Relaxed structures: Pa-3 PdAs2(100) on Fm-3m HfN(100)

4 cells of PdAs2(100) on 13 of HfN(100), with [001] along [015]; the film is strained by −4.2% and −4.2% in the plane and +3.1% along its normal. The learned potential PET-MAD placed the film on the substrate, for up to three pairs of terminations. DFT then relaxed up to 6 Å on each side of the interface, with the rest of the substrate held and the rest of the film rigid, and the same atoms of each slab alone.

The interface (64 As, 78 Hf, 78 N and 32 Pd atoms), relaxed in r2SCAN+rVV10:
252
Lattice="-9.5759 -6.3839 0 6.3839 -9.5759 0 0 0 38.4" pbc="T T F"
N -3.185 -12.768 6.783
N 0.007 -12.768 6.783
N -6.377 -9.576 6.783
N -3.185 -9.576 6.783
N 0.007 -9.576 6.783
N 3.199 -9.576 6.783
N -9.569 -6.384 6.783
N -6.377 -6.384 6.783
N -3.185 -6.384 6.783
N 0.007 -6.384 6.783
N 3.199 -6.384 6.783
N -3.185 -3.192 6.783
N 0.007 -3.192 6.783
Hf -1.591 -14.364 6.984
Hf -4.783 -11.172 6.984
Hf -1.591 -11.172 6.984
Hf 1.601 -11.172 6.984
Hf -7.975 -7.98 6.984
Hf -4.783 -7.98 6.984
Hf -1.591 -7.98 6.984
Hf 1.601 -7.98 6.984
Hf 4.793 -7.98 6.984
Hf -4.783 -4.788 6.984
Hf -1.591 -4.788 6.984
Hf 1.601 -4.788 6.984
Hf -1.591 -1.596 6.984
N -1.592 -14.364 9.122
Hf -3.19 -12.769 9.144
Hf 0.002 -12.769 9.144
N -4.784 -11.172 9.122
N -1.592 -11.172 9.122
N 1.6 -11.172 9.122
Hf -6.382 -9.577 9.144
Hf -3.19 -9.577 9.144
Hf 0.002 -9.577 9.144
Hf 3.194 -9.577 9.144
N -7.976 -7.98 9.122
N -4.784 -7.981 9.122
N -1.592 -7.981 9.122
N 1.6 -7.98 9.122
N 4.792 -7.981 9.122
Hf -9.574 -6.385 9.144
Hf -6.382 -6.385 9.144
Hf -3.19 -6.385 9.144
Hf 0.002 -6.385 9.144
Hf 3.194 -6.385 9.144
N -4.784 -4.788 9.122
N -1.592 -4.788 9.122
N 1.6 -4.788 9.122
Hf -3.19 -3.193 9.144
Hf 0.002 -3.193 9.144
N -1.592 -1.597 9.122
Hf -1.596 -14.364 11.395
N -3.192 -12.768 11.395
N 0 -12.768 11.395
Hf -4.788 -11.172 11.395
Hf -1.596 -11.172 11.395
Hf 1.596 -11.172 11.395
N -6.384 -9.576 11.395
N -3.192 -9.576 11.395
N 0 -9.576 11.395
N 3.192 -9.576 11.395
Hf -7.98 -7.98 11.395
Hf -4.788 -7.98 11.395
Hf -1.596 -7.98 11.395
Hf 1.596 -7.98 11.395
Hf 4.788 -7.98 11.395
N -6.384 -6.384 11.395
N -3.192 -6.384 11.395
N 0 -6.384 11.395
N 3.192 -6.384 11.395
Hf -4.788 -4.788 11.395
Hf -1.596 -4.788 11.395
Hf 1.596 -4.788 11.395
N -3.192 -3.192 11.395
N 0 -3.192 11.395
Hf -1.596 -1.596 11.395
N 0 0 11.395
N -1.596 -14.367 13.617
N -4.784 -11.175 13.615
N -1.594 -11.166 13.603
N 1.593 -11.167 13.596
N -7.978 -7.978 13.608
N -4.787 -7.973 13.612
N -1.589 -7.973 13.624
N 1.598 -7.971 13.618
N 4.787 -7.973 13.613
Hf 0 -6.378 13.624
N -4.792 -4.792 13.61
N -1.597 -4.793 13.618
N 1.593 -4.792 13.624
N -1.592 -1.6 13.597
Hf -3.188 -15.956 13.685
Hf -3.191 -12.765 13.675
Hf -0.007 -12.772 13.684
Hf -6.377 -9.574 13.663
Hf -3.194 -9.573 13.665
Hf 0 -9.569 13.674
Hf 3.2 -9.576 13.691
Hf -6.384 -6.385 13.664
Hf -3.199 -6.386 13.657
Hf 3.201 -6.377 13.667
Hf -3.201 -3.194 13.688
Hf 0.002 -3.194 13.67
Hf -1.595 -14.359 15.908
Hf -4.776 -11.159 15.901
Hf -1.608 -11.171 15.883
Hf 1.589 -11.18 15.874
N -0.001 -9.551 15.942
Hf -7.96 -7.983 15.878
Hf -4.784 -7.982 15.896
Hf 4.808 -7.974 15.899
Hf -1.591 -7.935 15.909
Hf 1.59 -7.943 15.899
N 0.006 -6.376 15.898
Hf -4.809 -4.798 15.899
Hf -1.584 -4.816 15.902
Hf 1.602 -4.811 15.909
Hf -1.6 -1.591 15.872
N -3.19 -12.764 16.042
N -0.009 -12.763 16.031
N -6.383 -9.588 16.004
N -3.173 -9.553 16.003
N 3.188 -9.561 15.972
N -9.566 -6.39 16.026
N -6.388 -6.387 16.037
N -3.193 -6.378 16.014
N 3.202 -6.379 16.01
N -3.192 -3.205 15.978
N 0.003 -3.207 15.957
N -1.599 -11.102 18.003
N -4.757 -8.053 18.024
N -7.971 -8.05 18.014
N -4.824 -4.798 18.05
N -1.591 -14.362 18.112
N 1.586 -11.175 18.132
N -4.764 -11.074 18.067
Hf 0.034 -9.515 18.143
N 4.819 -8 18.083
N -1.597 -7.9 18.113
N 1.559 -7.923 18.081
N -1.568 -4.828 18.051
N 1.624 -4.811 18.107
N -1.609 -1.603 18.13
Hf 3.226 -9.598 18.17
Hf -3.222 -3.181 18.173
Hf -0.003 -3.205 18.167
Hf -0.042 -12.759 18.291
Hf -6.357 -9.56 18.294
Hf -3.149 -9.584 18.295
Hf -9.54 -6.386 18.276
Hf 3.155 -6.406 18.322
Hf -3.229 -12.791 18.388
Hf -6.395 -6.386 18.415
Hf -3.178 -6.37 18.358
Hf -0.01 -6.333 18.85
As -8.216 -7.192 20.615
As -4.991 -12.446 20.662
As -1.624 -12.066 20.657
As -0.236 -9.143 20.728
As 3.035 -8.829 20.747
As -4.92 -6.969 20.658
As -3.464 -4.125 20.707
As -0.22 -4.003 20.698
Pd -6.436 -8.853 21.132
Pd -2.476 -9.796 21.269
Pd 2.313 -6.558 21.323
Pd -1.69 -5.769 21.361
Pd -3.173 -13.758 21.528
Pd -0.772 -1.71 21.494
Pd 1.575 -10.509 21.637
Pd -5.62 -4.843 21.556
As -4.701 -10.421 21.885
As 0.117 -7.222 22.039
As 1.716 -4.274 22.008
As -3.121 -7.571 22.082
As 4.878 -9.088 22.213
As 0.076 -12.239 22.304
As -7.761 -5.599 22.284
As -2.953 -2.398 22.259
As -6.18 -8.002 23.705
As 3.284 -6.659 23.735
As -2.994 -12.738 23.798
As -1.522 -9.851 23.757
As -4.636 -5.065 23.826
As -1.392 -4.826 23.756
As 0.164 -1.871 23.799
As 1.803 -9.554 23.871
Pd -4.809 -11.259 24.489
Pd -0.015 -8.076 24.532
Pd -3.981 -7.312 24.524
Pd 0.828 -4.106 24.509
Pd -0.792 -12.062 24.594
Pd 4.025 -8.873 24.558
Pd -7.941 -6.484 24.578
Pd -3.144 -3.29 24.569
As -3.352 -14.539 25.317
As 1.431 -11.38 25.333
As -6.562 -9.744 25.279
As -3.291 -9.53 25.299
As -1.786 -6.58 25.307
As 1.514 -6.324 25.29
As -6.448 -4.717 25.331
As -1.643 -1.523 25.315
As -4.952 -12.178 26.856
As -1.688 -11.887 26.858
As -0.165 -8.986 26.856
As 3.1 -8.695 26.858
As -8.144 -7.39 26.856
As -4.88 -7.099 26.858
As -3.357 -4.198 26.856
As -0.092 -3.907 26.858
Pd -3.17 -13.667 27.631
Pd 1.618 -10.475 27.631
Pd -2.375 -9.669 27.634
Pd -6.362 -8.879 27.631
Pd 2.412 -6.477 27.634
Pd -1.574 -5.687 27.631
Pd -5.567 -4.881 27.634
Pd -0.779 -1.689 27.634
As 0.114 -12.231 28.395
As -4.577 -10.382 28.398
As 4.902 -9.039 28.395
As -3.078 -7.443 28.395
As 0.211 -7.19 28.398
As -7.769 -5.594 28.398
As 1.71 -4.251 28.395
As -2.982 -2.402 28.398
As -2.986 -12.837 30.041
As -1.539 -9.82 30.046
As 1.802 -9.645 30.041
As -6.178 -8.049 30.041
As 3.249 -6.628 30.046
As -4.731 -5.032 30.046
As -1.39 -4.857 30.041
As 0.057 -1.84 30.046
Pd -0.75 -12.076 30.678
Pd -4.76 -11.242 30.679
Pd 4.038 -8.884 30.678
Pd 0.028 -8.05 30.679
Pd -3.942 -7.288 30.678
Pd -7.952 -6.454 30.679
Pd 0.846 -4.096 30.678
Pd -3.164 -3.262 30.679
As -3.353 -14.601 31.614
As 1.435 -11.409 31.614
As -6.545 -9.813 31.614
As -3.304 -9.482 31.62
As -1.757 -6.621 31.614
As 1.484 -6.29 31.62
As -6.496 -4.694 31.62
As -1.708 -1.502 31.62

The strained slab of Pa-3 PdAs2(100) alone (64 As and 32 Pd atoms), relaxed in r2SCAN+rVV10:
96
Lattice="-9.5759 -6.3839 0 6.3839 -9.5759 0 0 0 25.6" pbc="T T F"
As -5.038 -12.241 7.282
As -1.787 -11.929 7.282
As -0.25 -9.048 7.282
As 3.001 -8.737 7.282
As -8.23 -7.452 7.282
As -4.979 -7.141 7.282
As -3.442 -4.261 7.282
As -0.191 -3.949 7.282
Pd -3.239 -13.668 8.272
Pd 1.549 -10.476 8.272
Pd -2.413 -9.72 8.273
Pd -6.431 -8.88 8.272
Pd 2.375 -6.528 8.273
Pd -1.643 -5.689 8.272
Pd -5.605 -4.932 8.273
Pd -0.817 -1.74 8.273
As -0.017 -12.256 8.851
As -4.659 -10.481 8.85
As 4.771 -9.064 8.851
As -3.209 -7.468 8.851
As 0.13 -7.289 8.85
As -7.85 -5.693 8.85
As 1.579 -4.276 8.851
As -3.062 -2.501 8.85
As -2.972 -12.762 10.499
As -1.474 -9.823 10.499
As 1.816 -9.57 10.499
As -6.164 -7.974 10.499
As 3.314 -6.631 10.499
As -4.665 -5.035 10.499
As -1.376 -4.782 10.499
As 0.123 -1.843 10.499
Pd -0.774 -12.061 11.253
Pd -4.769 -11.255 11.253
Pd 4.014 -8.869 11.253
Pd 0.019 -8.063 11.253
Pd -3.966 -7.273 11.253
Pd -7.961 -6.467 11.253
Pd 0.822 -4.081 11.253
Pd -3.173 -3.275 11.253
As -3.358 -14.553 12.023
As 1.43 -11.361 12.023
As -6.55 -9.765 12.023
As -3.275 -9.491 12.025
As -1.762 -6.573 12.023
As 1.513 -6.298 12.025
As -6.467 -4.703 12.025
As -1.679 -1.511 12.025
As -4.961 -12.175 13.576
As -1.696 -11.884 13.578
As -0.173 -8.983 13.576
As 3.092 -8.692 13.578
As -8.153 -7.387 13.576
As -4.888 -7.096 13.578
As -3.365 -4.195 13.576
As -0.1 -3.904 13.578
Pd -3.178 -13.664 14.351
Pd 1.61 -10.472 14.351
Pd -2.384 -9.666 14.354
Pd -6.37 -8.876 14.351
Pd 2.404 -6.474 14.354
Pd -1.582 -5.684 14.351
Pd -5.576 -4.878 14.354
Pd -0.788 -1.686 14.354
As 0.106 -12.228 15.115
As -4.586 -10.379 15.118
As 4.894 -9.036 15.115
As -3.086 -7.44 15.115
As 0.202 -7.187 15.118
As -7.778 -5.591 15.118
As 1.702 -4.248 15.115
As -2.99 -2.399 15.118
As -2.994 -12.834 16.761
As -1.547 -9.817 16.766
As 1.794 -9.642 16.761
As -6.186 -8.046 16.761
As 3.241 -6.625 16.766
As -4.739 -5.029 16.766
As -1.399 -4.854 16.761
As 0.049 -1.837 16.766
Pd -0.758 -12.073 17.398
Pd -4.769 -11.239 17.399
Pd 4.03 -8.881 17.398
Pd 0.019 -8.047 17.399
Pd -3.95 -7.285 17.398
Pd -7.96 -6.451 17.399
Pd 0.838 -4.093 17.398
Pd -3.172 -3.259 17.399
As -3.361 -14.598 18.334
As 1.427 -11.406 18.334
As -6.553 -9.81 18.334
As -3.312 -9.479 18.34
As -1.765 -6.618 18.334
As 1.476 -6.287 18.34
As -6.504 -4.691 18.34
As -1.716 -1.499 18.34
